Relaxed surfaces of MgTa2N4 (Cmcm)

Miller indices refer to the conventional cell with roughly a = 3.0 Å, b = 9.9 Å, c = 10.5 Å. A slab's termination, or an adsorbate's site, needn't be the most stable one. Unless it was free, the lattice is the bulk crystal's, which may come from another functional.

A (001) slab (8 Mg, 32 N and 16 Ta atoms), relaxed in r2SCAN:
56
Lattice="3.0168 0 0 0 9.8923 0 0 0 35.7355" pbc="T T F"
N 1.508 9.667 7.493
Mg 0 1.057 7.787
N 1.508 2.526 8.665
N 0 7.295 8.901
Ta 1.508 8.58 8.954
Ta 0 3.571 9.538
N 0 0.057 10.036
N 1.508 4.936 10.049
Ta 0 6.406 10.765
Ta 1.508 1.101 10.915
N 0 2.596 11.211
N 1.508 7.574 11.296
N 0 5.363 12.634
N 1.508 0.382 12.667
Mg 1.508 3.864 12.715
Mg 0 8.718 12.723
N 0 2.582 14.051
N 1.508 7.541 14.094
Ta 0 6.197 14.345
Ta 1.508 1.315 14.477
N 1.508 4.921 15.248
N 0 9.878 15.259
Ta 0 3.662 16.118
Ta 1.508 8.534 16.098
N 1.508 2.329 16.428
N 0 7.278 16.49
Mg 0 1.101 17.872
N 0 4.523 17.866
Mg 1.508 6.047 17.863
N 1.508 9.469 17.87
N 1.508 2.331 19.245
N 0 7.275 19.307
Ta 0 3.587 19.637
Ta 1.508 8.608 19.617
N 1.508 4.932 20.476
N 0 9.867 20.487
Ta 0 6.261 21.259
Ta 1.508 1.251 21.39
N 0 2.595 21.641
N 1.508 7.528 21.685
Mg 1.508 3.772 23.012
Mg 0 8.81 23.02
N 1.508 0.417 23.101
N 0 5.328 23.068
N 0 2.628 24.439
N 1.508 7.542 24.525
Ta 0 6.047 24.821
Ta 1.508 1.46 24.971
N 1.508 5.003 25.699
N 0 9.882 25.687
Ta 1.508 8.517 26.197
N 1.508 2.349 26.834
Ta 0 3.634 26.781
N 0 7.472 27.07
Mg 1.508 6.003 27.948
N 0 4.72 28.242

A (001) slab (4 Mg, 16 N and 8 Ta atoms), relaxed in r2SCAN with the first 14 atoms held:
28
Lattice="3.0168 0 0 1.5084 4.9461 0 0 0 34.3207" pbc="T T F"
N 1.508 2.343 12.659
Ta 3.017 3.642 13.003
N 0 0 13.848
Ta 1.508 1.304 14.693
N 3.017 2.603 15.038
N 1.508 0.413 16.453
Mg 1.508 3.831 16.453
N 3.017 2.603 17.868
Ta 1.508 1.304 18.212
N 0 0 19.057
Ta 3.017 3.642 19.902
N 1.508 2.343 20.247
Mg 3.017 1.115 21.662
N 3.017 4.533 21.662
N 3.017 2.569 7.513
Ta 1.508 1.477 8.119
N 3.017 0.011 8.596
Ta 3.017 3.758 9.425
N 1.508 2.317 9.856
N 3.017 4.533 11.219
Mg 3.017 1.124 11.394
N 1.508 2.331 23.031
Ta 3.017 3.591 23.425
N 1.508 4.886 24.282
Ta 1.508 1.213 25.23
N 3.017 2.576 25.505
Mg 1.508 3.884 26.461
N 1.508 0.249 26.794

A (130) slab (10 Mg, 40 N and 20 Ta atoms), relaxed in r2SCAN:
70
Lattice="6.7038 0 0 0 10.4178 0 0 0 25.4717" pbc="T T F"
N 3.884 7.813 7.401
N 6.563 6.222 7.668
Mg 1.53 7.813 7.65
N 6.563 9.405 7.668
Ta 4.622 6.102 8.072
Ta 4.622 9.525 8.072
N 1.284 2.604 8.38
N 2.592 5.283 8.353
N 2.592 10.344 8.353
Ta 0.755 0.632 8.47
Ta 0.755 4.577 8.47
N 5.225 1.137 8.688
N 5.225 4.071 8.688
Mg 3.474 2.604 8.771
N 1.824 7.813 9.741
Mg 6.389 7.813 9.905
N 4.585 6.436 10.003
N 4.585 9.191 10.003
Ta 2.568 6.077 10.293
Ta 2.568 9.55 10.293
N 0.621 0.078 10.399
N 0.621 5.131 10.399
Ta 5.316 0.888 10.582
Ta 5.316 4.321 10.582
N 3.328 1.193 10.976
N 3.328 4.015 10.976
N 6.049 2.604 11.235
Mg 1.48 2.604 11.257
N 6.573 7.813 11.969
Mg 4.427 7.813 12.111
N 2.512 6.382 12.287
N 2.512 9.244 12.287
Ta 0.477 6.013 12.572
Ta 0.477 9.614 12.572
N 5.262 0 12.736
N 5.262 5.209 12.736
Ta 3.343 0.804 12.899
Ta 3.343 4.405 12.899
N 1.309 1.173 13.184
N 1.309 4.035 13.184
Mg 6.098 2.604 13.36
N 3.951 2.604 13.502
Mg 2.34 7.813 14.214
N 4.475 7.813 14.236
N 0.493 6.402 14.496
N 0.493 9.224 14.496
Ta 5.208 6.097 14.89
Ta 5.208 9.53 14.89
N 3.199 5.287 15.072
N 3.199 10.34 15.072
Ta 1.253 0.868 15.179
Ta 1.253 4.341 15.179
N 5.939 1.227 15.468
N 5.939 3.982 15.468
Mg 4.135 2.604 15.567
N 1.997 2.604 15.73
Mg 0.347 7.813 16.7
N 5.299 6.346 16.784
N 5.299 9.28 16.784
Ta 3.065 5.841 17.002
Ta 3.065 9.786 17.002
N 1.229 0.074 17.119
N 1.229 5.135 17.119
N 2.536 7.813 17.092
Ta 5.903 0.893 17.4
Ta 5.903 4.316 17.4
N 3.961 1.013 17.804
Mg 2.291 2.604 17.821
N 3.961 4.196 17.804
N 6.641 2.604 18.071

A (110) slab (8 Mg, 32 N and 16 Ta atoms), relaxed in r2SCAN with the first 18 atoms held:
56
Lattice="5.171 0 0 0 10.4178 0 0 0 26.2014" pbc="T T F"
Mg 2.344 7.813 11.333
N 3.411 0 11.658
N 3.411 5.209 11.658
Mg 4.478 2.604 11.983
N 0.73 6.398 12.417
N 0.73 9.228 12.417
Ta 1.724 0.845 12.72
Ta 1.724 4.364 12.72
N 2.576 2.604 12.98
N 3.366 7.813 13.221
Ta 4.218 6.054 13.481
Ta 4.218 9.573 13.481
N 0.041 1.19 13.784
N 0.041 4.019 13.784
Mg 1.464 7.813 14.218
N 2.531 0 14.543
N 2.531 5.209 14.543
Mg 3.598 2.604 14.869
N 1.088 7.813 7.171
Ta 0.682 5.988 7.91
Ta 0.682 9.639 7.91
N 1.524 0.997 7.981
N 1.524 4.212 7.981
N 4.163 5.574 8.739
Mg 2.982 7.813 8.69
N 4.163 10.053 8.739
Mg 0.271 2.604 9.024
Ta 2.553 0.819 9.59
Ta 2.553 4.39 9.59
N 1.567 6.41 9.569
N 1.567 9.217 9.569
N 3.469 2.604 9.772
N 4.207 7.813 10.441
Ta 5 6.031 10.686
Ta 5 9.595 10.686
N 0.94 1.175 10.875
N 0.94 4.034 10.875
N 5.002 6.384 15.327
N 5.002 9.243 15.327
Ta 0.942 0.822 15.515
Ta 0.942 4.386 15.515
N 1.735 2.604 15.76
N 2.473 7.813 16.429
N 4.375 1.201 16.633
N 4.375 4.008 16.633
Ta 3.389 6.027 16.612
Ta 3.389 9.599 16.612
Mg 0.5 7.813 17.177
N 1.779 0.365 17.463
Mg 2.96 2.604 17.512
N 1.779 4.844 17.463
N 4.418 6.206 18.221
N 4.418 9.421 18.221
Ta 0.089 0.779 18.291
Ta 0.089 4.43 18.291
N 4.854 2.604 19.03

A (131) slab (10 Mg, 40 N and 20 Ta atoms), relaxed in r2SCAN with the first 27 atoms held:
70
Lattice="6.7038 0 0 2.0363 10.6529 0 0 0 25.6735" pbc="T T F"
N 7.299 8.793 10.987
Ta 5.318 9.57 11.391
N 3.342 9.858 11.694
N 6.585 5.955 11.803
N 2.515 4.495 11.865
Mg 4.439 5.938 11.883
Ta 7.242 4.109 12.024
Ta 3.282 2.359 12.126
N 5.262 3.234 12.075
N 3.939 0.512 12.347
Mg 6.085 0.529 12.267
N 1.305 1.972 12.285
N 2.515 7.262 12.456
Ta 7.242 7.55 12.759
N 5.262 8.328 13.163
Ta 3.282 9.105 13.568
N 8.009 9.393 13.87
N 7.183 4.03 14.042
N 4.549 5.49 13.98
Mg 2.403 5.473 14.06
Ta 5.206 3.644 14.201
Ta 1.246 1.894 14.303
N 3.226 2.769 14.252
Mg 4.049 0.064 14.444
N 1.903 0.047 14.523
N 5.973 1.507 14.461
N 7.183 6.797 14.633
N 3.909 6.933 7.377
N 6.586 5.425 7.483
Mg 1.748 6.524 7.597
N 1.427 1.712 7.697
Ta 4.709 5.136 7.738
N 2.589 4.306 7.819
Mg 3.326 2.267 7.913
N 5.302 2.996 7.917
Ta 0.665 3.407 7.891
N 6.568 8.342 8.058
Ta 4.652 8.413 8.418
N 2.612 9.235 8.929
Ta 7.36 9.717 9.245
Mg 1.312 0.561 9.428
N 5.348 10.266 9.512
N 4.587 5.077 9.688
Mg 6.498 6.279 9.724
N 1.899 6.424 9.688
Ta 5.36 2.71 9.934
N 7.285 3.714 9.884
Ta 2.642 4.594 9.85
N 5.973 0.918 10.023
N 3.381 2.506 10.126
N 4.597 7.691 10.255
Ta 2.636 7.987 10.567
Ta 5.25 7.061 14.89
N 3.196 7.812 15.465
Ta 8.024 8.791 15.868
N 5.227 3.519 16.188
Mg 7.083 4.847 16.201
N 5.961 8.912 16.201
Ta 3.137 3.027 16.269
Ta 5.855 1.513 16.41
N 1.256 2.275 16.356
Mg 2.083 0.023 16.626
N 2.539 4.893 16.679
N 5.361 6.199 16.692
N 3.94 1.198 16.761
N 8.66 10.358 16.755
Ta 3.093 6.783 17.202
N 7.964 7.47 17.528
Ta 5.923 7.693 17.704
N 4.172 7.727 18.519
